Relaxed structures: P4/nmm NaMgAs(001) on F-43m GaAs(110)

6 cells of NaMgAs(001) on 5 of GaAs(110), with [120] along [1-11]; the film is strained by +2.3% and −3.5% in the plane and +0.6% along its normal. The learned potential PET-MAD placed the film on the substrate, for up to three pairs of terminations. DFT then relaxed up to 6 Å on each side of the interface, with the rest of the substrate held and the rest of the film rigid, and the same atoms of each slab alone.

The interface (96 As, 60 Ga, 36 Mg and 36 Na atoms), relaxed in r2SCAN+rVV10:
228
Lattice="-7.9899 5.6497 0 -3.9949 -11.2994 0 0 0 57.6" pbc="T T F"
As -4.003 -10.071 6.646
As -7.998 -4.421 6.646
As -4.003 -4.421 6.646
As -7.998 1.229 6.646
As -4.003 1.229 6.646
Ga -6 -8.879 7.315
Ga -9.995 -3.229 7.315
Ga -6 -3.229 7.315
Ga -2.005 -3.229 7.315
Ga -6 2.421 7.315
Ga -3.996 -11.285 8.799
Ga -7.991 -5.635 8.799
Ga -3.996 -5.635 8.799
Ga -7.991 0.015 8.799
Ga -3.996 0.015 8.799
As -9.99 -7.053 8.899
As -5.995 -7.053 8.899
As -9.99 -1.403 8.899
As -5.995 -1.403 8.899
As -2 -1.403 8.899
As -3.996 -9.912 10.865
Ga -5.992 -8.489 10.897
As -7.991 -4.263 10.865
As -3.996 -4.263 10.865
Ga -9.988 -2.839 10.897
Ga -5.992 -2.839 10.897
Ga -1.998 -2.839 10.897
As -7.991 1.387 10.865
As -3.996 1.387 10.865
Ga -5.993 2.811 10.897
As -5.992 -7.062 12.878
Ga -7.99 -5.65 12.878
Ga -3.995 -5.65 12.878
As -9.987 -1.412 12.878
As -5.992 -1.412 12.878
As -1.998 -1.412 12.878
Ga -7.99 0 12.878
Ga -3.995 0 12.878
Ga 0 0 12.878
As -5.992 4.237 12.878
As -3.995 -9.887 14.876
Ga -5.992 -8.475 14.876
As -7.99 -4.237 14.876
As -3.995 -4.237 14.876
Ga -9.987 -2.825 14.876
Ga -5.992 -2.825 14.876
Ga -1.998 -2.825 14.876
As -7.99 1.412 14.876
As -3.995 1.412 14.876
Ga -5.992 2.825 14.876
As -5.992 -7.062 16.873
Ga -7.99 -5.65 16.873
Ga -3.995 -5.65 16.873
As -9.987 -1.412 16.873
As -5.992 -1.412 16.873
As -1.998 -1.412 16.873
Ga -7.99 0 16.873
Ga -3.995 0 16.873
Ga 0 0 16.873
As -5.992 4.237 16.873
As -3.995 -9.887 18.871
Ga -5.992 -8.475 18.871
As -7.99 -4.237 18.871
As -3.995 -4.237 18.871
Ga -9.987 -2.825 18.871
Ga -5.992 -2.825 18.871
Ga -1.998 -2.825 18.871
As -7.99 1.412 18.871
As -3.995 1.412 18.871
Ga -5.992 2.825 18.871
As -5.992 -7.062 20.868
Ga -7.99 -5.65 20.868
Ga -3.995 -5.65 20.868
As -9.987 -1.412 20.868
As -5.992 -1.412 20.868
As -1.998 -1.412 20.868
Ga -7.99 0 20.868
Ga -3.995 0 20.868
Ga 0 0 20.868
As -5.992 4.237 20.868
As -3.995 -9.887 22.866
Ga -5.992 -8.475 22.866
As -7.99 -4.237 22.866
As -3.995 -4.237 22.866
Ga -9.987 -2.825 22.866
Ga -5.992 -2.825 22.866
Ga -1.998 -2.825 22.866
As -7.99 1.412 22.866
As -3.995 1.412 22.866
Ga -5.992 2.825 22.866
Ga -7.987 -5.662 24.848
Ga -7.997 -0.019 24.838
Ga -3.991 -0.012 24.838
As -5.991 -7.078 24.88
Ga -3.991 -5.664 24.85
As -9.988 -1.442 24.887
As -5.989 -1.43 24.881
As -1.995 -1.425 24.874
Ga -0.002 -0.001 24.858
As -5.993 4.226 24.874
As -8.017 1.436 26.821
As -3.982 1.426 26.838
As -3.993 -9.866 26.874
Ga -5.982 -8.426 26.945
As -7.978 -4.236 26.854
As -4.001 -4.229 26.852
Ga -5.996 -2.797 26.937
Ga -2.026 -2.784 26.926
Ga -6 2.815 26.887
Ga -9.966 -2.799 26.957
Ga -7.983 -0.38 28.391
Ga -4.019 -0.432 28.364
Ga -7.986 -6.034 28.462
Ga -3.981 -6.03 28.464
Ga -8.01 5.26 28.462
As -5.996 4.046 29.002
As -5.976 -7.236 29.132
As -9.972 -1.574 29.104
As -6.009 -1.586 29.099
As -2.025 -1.578 29.089
Na -4.136 -8.874 31.607
Na -2.097 -3.316 31.649
Na -6.099 -5.205 31.729
Na -8.047 -1.555 31.683
Na -4.142 0.435 31.763
Na -6.067 4.137 31.854
As -3.126 -6.142 32.727
As -9.06 -4.297 32.733
As -1.086 -0.491 32.733
As -7.088 1.347 32.739
As -7.107 -8.054 32.791
As -5.079 -2.403 32.781
Mg -5.099 -7.103 34.305
Mg -11.086 -5.209 34.279
Mg -7.085 -3.345 34.313
Mg -10.088 -2.396 34.299
Mg -3.086 -1.459 34.298
Mg -6.098 -0.525 34.35
Mg -9.089 0.427 34.268
Mg -2.085 1.373 34.346
Mg -5.09 2.298 34.333
Mg -8.091 3.25 34.321
Mg -8.087 -6.167 34.362
Mg -4.089 -4.278 34.356
As -4.073 -8.981 35.876
As -6.089 -5.223 35.9
As -2.078 -3.342 35.877
As -8.111 -1.457 35.871
As -4.087 0.415 35.893
As -6.109 4.197 35.876
Na -7.088 -8.049 36.925
Na -3.093 -6.165 36.925
Na -9.085 -4.282 36.925
Na -5.09 -2.399 36.925
Na -1.095 -0.516 36.925
Na -7.088 1.367 36.925
Na -4.091 -8.99 38.843
Na -6.088 -5.223 38.843
Na -2.094 -3.34 38.843
Na -8.086 -1.457 38.843
Na -4.091 0.426 38.843
Na -6.088 4.193 38.843
As -7.088 -8.049 39.892
As -3.093 -6.166 39.892
As -9.085 -4.282 39.892
As -5.09 -2.399 39.892
As -1.095 -0.516 39.892
As -7.088 1.367 39.892
Mg -5.09 -7.107 41.441
Mg -11.082 -5.223 41.441
Mg -7.087 -3.34 41.441
Mg -3.092 -1.457 41.441
Mg -9.084 0.426 41.441
Mg -5.09 2.31 41.441
Mg -8.086 -6.164 41.456
Mg -4.091 -4.281 41.456
Mg -10.084 -2.398 41.456
Mg -6.088 -0.515 41.456
Mg -2.094 1.369 41.456
Mg -8.086 3.252 41.456
As -4.092 -8.991 43.005
As -6.089 -5.224 43.005
As -2.094 -3.341 43.005
As -8.087 -1.458 43.005
As -4.092 0.425 43.005
As -6.089 4.192 43.005
Na -7.088 -8.049 44.053
Na -3.093 -6.165 44.053
Na -9.085 -4.282 44.053
Na -5.09 -2.399 44.053
Na -1.095 -0.516 44.053
Na -7.088 1.367 44.053
Na -4.091 -8.99 45.971
Na -6.088 -5.223 45.971
Na -2.094 -3.34 45.971
Na -8.086 -1.457 45.971
Na -4.091 0.426 45.971
Na -6.088 4.193 45.971
As -7.097 -8.047 46.983
As -3.102 -6.163 46.983
As -9.095 -4.28 46.983
As -5.1 -2.397 46.983
As -1.105 -0.514 46.983
As -7.097 1.369 46.983
Mg -5.101 -7.105 48.516
Mg -8.1 -6.165 48.538
Mg -11.093 -5.221 48.516
Mg -4.105 -4.282 48.538
Mg -7.098 -3.338 48.516
Mg -10.098 -2.398 48.538
Mg -3.103 -1.455 48.516
Mg -6.103 -0.515 48.538
Mg -9.096 0.428 48.516
Mg -2.108 1.368 48.538
Mg -5.101 2.312 48.516
Mg -8.1 3.251 48.538
As -4.105 -8.988 50.097
As -6.103 -5.221 50.097
As -2.108 -3.338 50.097
As -8.1 -1.455 50.097
As -4.105 0.428 50.097
As -6.103 4.195 50.097
Na -7.097 -8.044 51.024
Na -3.102 -6.161 51.024
Na -9.094 -4.277 51.024
Na -5.099 -2.394 51.024
Na -1.104 -0.511 51.024
Na -7.097 1.372 51.024

The strained slab of P4/nmm NaMgAs(001) alone (36 As, 36 Mg and 36 Na atoms), relaxed in r2SCAN+rVV10:
108
Lattice="-7.9899 5.6497 0 -3.9949 -11.2994 0 0 0 33.6" pbc="T T F"
Na -4.084 -8.989 7.165
Na -6.082 -5.223 7.165
Na -2.087 -3.34 7.165
Na -8.079 -1.456 7.165
Na -4.084 0.427 7.165
Na -6.082 4.193 7.165
As -7.082 -8.049 8.106
As -3.087 -6.166 8.106
As -9.079 -4.283 8.106
As -5.085 -2.399 8.106
As -1.09 -0.516 8.106
As -7.082 1.367 8.106
Mg -5.085 -7.108 9.67
Mg -8.081 -6.166 9.696
Mg -11.077 -5.224 9.67
Mg -4.086 -4.283 9.696
Mg -7.082 -3.341 9.67
Mg -10.078 -2.4 9.696
Mg -3.087 -1.458 9.67
Mg -6.083 -0.516 9.696
Mg -9.08 0.425 9.67
Mg -2.088 1.367 9.696
Mg -5.085 2.308 9.67
Mg -8.081 3.25 9.696
As -4.086 -8.991 11.232
As -6.083 -5.224 11.232
As -2.088 -3.341 11.232
As -8.081 -1.458 11.232
As -4.086 0.425 11.232
As -6.083 4.192 11.232
Na -7.081 -8.051 12.272
Na -3.086 -6.167 12.272
Na -9.078 -4.284 12.272
Na -5.083 -2.401 12.272
Na -1.088 -0.518 12.272
Na -7.081 1.365 12.272
Na -4.084 -8.992 14.19
Na -6.081 -5.225 14.19
Na -2.086 -3.342 14.19
Na -8.079 -1.459 14.19
Na -4.084 0.424 14.19
Na -6.081 4.191 14.19
As -7.08 -8.051 15.238
As -3.085 -6.168 15.238
As -9.078 -4.284 15.238
As -5.083 -2.401 15.238
As -1.088 -0.518 15.238
As -7.08 1.365 15.238
Mg -5.082 -7.108 16.788
Mg -8.079 -6.166 16.803
Mg -11.075 -5.225 16.788
Mg -4.084 -4.283 16.803
Mg -7.08 -3.342 16.788
Mg -10.076 -2.4 16.803
Mg -3.085 -1.459 16.788
Mg -6.081 -0.516 16.803
Mg -9.077 0.425 16.788
Mg -2.086 1.367 16.803
Mg -5.082 2.308 16.788
Mg -8.079 3.25 16.803
As -4.085 -8.993 18.351
As -6.082 -5.226 18.351
As -2.087 -3.343 18.351
As -8.079 -1.46 18.351
As -4.085 0.424 18.351
As -6.082 4.19 18.351
Na -7.081 -8.051 19.399
Na -3.086 -6.167 19.399
Na -9.078 -4.284 19.399
Na -5.083 -2.401 19.399
Na -1.088 -0.518 19.399
Na -7.081 1.365 19.399
Na -4.084 -8.992 21.317
Na -6.081 -5.225 21.317
Na -2.086 -3.342 21.317
Na -8.079 -1.459 21.317
Na -4.084 0.424 21.317
Na -6.081 4.191 21.317
As -7.09 -8.049 22.329
As -3.095 -6.165 22.329
As -9.087 -4.282 22.329
As -5.092 -2.399 22.329
As -1.097 -0.516 22.329
As -7.09 1.367 22.329
Mg -5.093 -7.107 23.863
Mg -8.093 -6.167 23.885
Mg -11.086 -5.223 23.863
Mg -4.098 -4.283 23.885
Mg -7.091 -3.34 23.863
Mg -10.09 -2.4 23.885
Mg -3.096 -1.457 23.863
Mg -6.095 -0.517 23.885
Mg -9.088 0.426 23.863
Mg -2.1 1.366 23.885
Mg -5.093 2.31 23.863
Mg -8.093 3.249 23.885
As -4.098 -8.99 25.444
As -6.096 -5.223 25.444
As -2.101 -3.34 25.444
As -8.093 -1.457 25.444
As -4.098 0.427 25.444
As -6.096 4.193 25.444
Na -7.089 -8.046 26.371
Na -3.094 -6.162 26.371
Na -9.087 -4.279 26.371
Na -5.092 -2.396 26.371
Na -1.097 -0.513 26.371
Na -7.089 1.371 26.371
